Relaxed structures from a DFT study of NF3 adsorbed on a free monolayer of h-BN

They can include metastable forms and reference structures, such as a clean host or a free molecule. Learned potentials proposed many of the starting structures, and made any amorphous part.

A slab (B25F3N26), relaxed in r2SCAN+rVV10 with the first atom held:
54
Lattice="12.5026 0 0 -6.2513 10.8276 0 0 0 17" pbc="T T F"
B 0 1.444 5.028
N 1.25 0.722 5.025
N 3.751 0.722 5.01
N 6.251 0.722 5
N 8.752 0.722 5.008
N 11.252 0.722 5.025
B 2.501 1.444 5.016
B 5.001 1.444 5
B 7.502 1.444 4.997
B 10.002 1.444 5.015
N 0 2.888 5.025
N 2.501 2.888 5.011
N 5.001 2.888 4.989
N 7.501 2.888 4.984
N 10.002 2.888 5.011
B -1.25 3.609 5.016
B 1.25 3.609 5.015
B 3.751 3.61 4.994
B 6.251 3.61 4.975
B 8.752 3.61 4.994
N -1.25 5.053 5.01
N 1.25 5.053 5.009
N 3.751 5.053 4.985
N 6.251 5.053 4.959
N 8.752 5.053 4.989
B -2.501 5.775 5
B 0 5.775 5.009
B 2.501 5.775 4.998
B 5.001 5.775 4.976
B 7.501 5.775 4.976
N -2.501 7.219 5
N 0 7.219 5.006
N 2.501 7.219 5
N 5.001 7.218 4.99
N 7.502 7.219 4.985
B -3.751 7.94 4.998
B -1.25 7.94 5.004
B 1.25 7.94 5.004
B 3.751 7.94 5
B 6.251 7.94 4.995
N -3.751 9.384 5.008
N -1.25 9.384 5.005
N 1.25 9.384 5.005
N 3.751 9.384 5.01
N 6.251 9.384 5.012
B -5.001 10.106 5.015
B -2.501 10.106 5.008
B 0 10.106 5.004
B 2.501 10.106 5.008
B 5.001 10.106 5.016
F 6.972 4.047 7.987
F 5.018 4.93 7.987
F 6.76 6.18 7.992
N 6.249 5.051 8.605

A slab (B25F3N26), relaxed in r2SCAN+rVV10 with the first atom held:
54
Lattice="12.5026 0 0 -6.2513 10.8276 0 0 0 17" pbc="T T F"
B 0 1.444 5.028
N 1.25 0.722 5.013
N 3.75 0.722 4.979
N 6.251 0.722 5
N 8.751 0.722 5.017
N 11.252 0.722 5.028
B 2.501 1.444 5.001
B 5 1.444 4.994
B 7.501 1.444 5.01
B 10.002 1.444 5.024
N 0 2.888 5.028
N 2.5 2.888 5.011
N 5.001 2.888 5.004
N 7.501 2.888 5.013
N 10.002 2.888 5.024
B -1.251 3.61 5.024
B 1.25 3.61 5.019
B 3.75 3.61 5.008
B 6.251 3.61 5.009
B 8.751 3.61 5.017
N -1.251 5.053 5.017
N 1.25 5.053 5.016
N 3.75 5.053 5.011
N 6.251 5.053 5.01
N 8.752 5.053 5.013
B -2.501 5.775 5.01
B 0 5.775 5.013
B 2.5 5.775 5.012
B 5.001 5.775 5.01
B 7.501 5.775 5.009
N -2.501 7.219 5
N -0.001 7.219 5.005
N 2.5 7.219 5.01
N 5.001 7.219 5.011
N 7.501 7.219 5.004
B -3.751 7.941 4.994
B -1.251 7.941 4.994
B 1.25 7.941 5.006
B 3.75 7.941 5.012
B 6.251 7.941 5.008
N -3.751 9.385 4.979
N -1.251 9.385 4.979
N 1.25 9.384 5.005
N 3.75 9.384 5.016
N 6.251 9.384 5.011
B -5.001 10.106 5.001
B -2.501 10.106 4.976
B -0.001 10.106 4.994
B 2.5 10.106 5.013
B 5.001 10.106 5.019
F -3.637 10.777 8.046
F -2.563 8.923 8.084
F -1.494 10.78 8.095
N -2.579 10.165 8.691

A slab (B25F3N26), relaxed in r2SCAN+rVV10 with the first atom held:
54
Lattice="12.5026 0 0 -6.2513 10.8276 0 0 0 17" pbc="T T F"
B 0 1.444 5.028
N 1.25 0.722 5.039
N 11.252 0.723 5.046
N 0 2.888 5.025
B -1.251 3.61 5.046
B 1.25 3.611 5.046
N 3.75 0.723 5.079
N 6.251 0.723 5.092
N 8.752 0.723 5.079
B 2.5 1.444 5.058
B 5.001 1.444 5.087
B 7.501 1.444 5.087
B 10.002 1.445 5.059
N 2.5 2.888 5.061
N 5 2.888 5.089
N 7.501 2.888 5.087
N 10.001 2.888 5.054
B 3.75 3.61 5.079
B 6.251 3.61 5.09
B 8.752 3.61 5.076
N -1.251 5.053 5.068
N 1.25 5.054 5.061
N 3.75 5.054 5.085
N 6.251 5.054 5.092
N 8.752 5.054 5.084
B -2.501 5.775 5.082
B 0 5.775 5.072
B 2.5 5.776 5.079
B 5.001 5.775 5.09
B 7.501 5.775 5.09
N -2.501 7.219 5.089
N 0 7.219 5.087
N 2.5 7.219 5.088
N 5.001 7.219 5.089
N 7.501 7.219 5.089
B -3.751 7.941 5.087
B -1.251 7.941 5.09
B 1.25 7.941 5.089
B 3.75 7.941 5.087
B 6.251 7.941 5.084
N -3.751 9.385 5.079
N -1.251 9.385 5.091
N 1.25 9.385 5.092
N 3.751 9.385 5.081
N 6.251 9.385 5.069
B -5.001 10.106 5.062
B -2.501 10.106 5.083
B 0 10.107 5.092
B 2.5 10.107 5.085
B 5.001 10.107 5.065
N 0.237 2.395 8.138
F -1.131 2.587 8.066
F 0.704 3.696 8.082
F 0.406 2.096 9.476

A slab (B25F3N26), relaxed in r2SCAN+rVV10 with the first atom held:
54
Lattice="12.5026 0 0 -6.2513 10.8276 0 0 0 17" pbc="T T F"
B 0 1.444 5.028
N 1.25 0.722 5.023
N 3.751 0.722 5.004
N 6.251 0.722 4.994
N 8.752 0.722 5.003
N 11.252 0.722 5.024
B 2.501 1.444 5.012
B 5.001 1.444 4.995
B 7.501 1.444 4.993
B 10.002 1.444 5.012
N 0 2.888 5.023
N 2.5 2.888 5.006
N 5.001 2.888 4.986
N 7.501 2.888 4.982
N 10.002 2.888 5.008
B -1.251 3.61 5.012
B 1.25 3.61 5.01
B 3.751 3.61 4.989
B 6.252 3.609 4.974
B 8.752 3.61 4.991
N -1.251 5.053 5.002
N 1.25 5.053 5
N 3.75 5.053 4.976
N 6.251 5.053 4.962
N 8.752 5.053 4.985
B -2.501 5.775 4.993
B 0 5.775 5
B 2.5 5.775 4.989
B 5 5.775 4.97
B 7.502 5.776 4.972
N -2.501 7.219 4.991
N 0 7.219 4.995
N 2.5 7.219 4.991
N 5.001 7.218 4.984
N 7.502 7.219 4.977
B -3.751 7.941 4.989
B -1.25 7.941 4.994
B 1.25 7.941 4.995
B 3.751 7.941 4.992
B 6.252 7.94 4.989
N -3.751 9.384 5.001
N -1.25 9.384 4.996
N 1.25 9.384 4.997
N 3.751 9.384 5.003
N 6.251 9.384 5.007
B -5.001 10.106 5.011
B -2.501 10.106 5.001
B 0 10.106 4.996
B 2.5 10.106 5.001
B 5.001 10.106 5.012
F 6.547 4.09 8.036
F 6.528 6.234 7.994
N 5.665 5.156 8.063
F 5.297 5.178 9.393
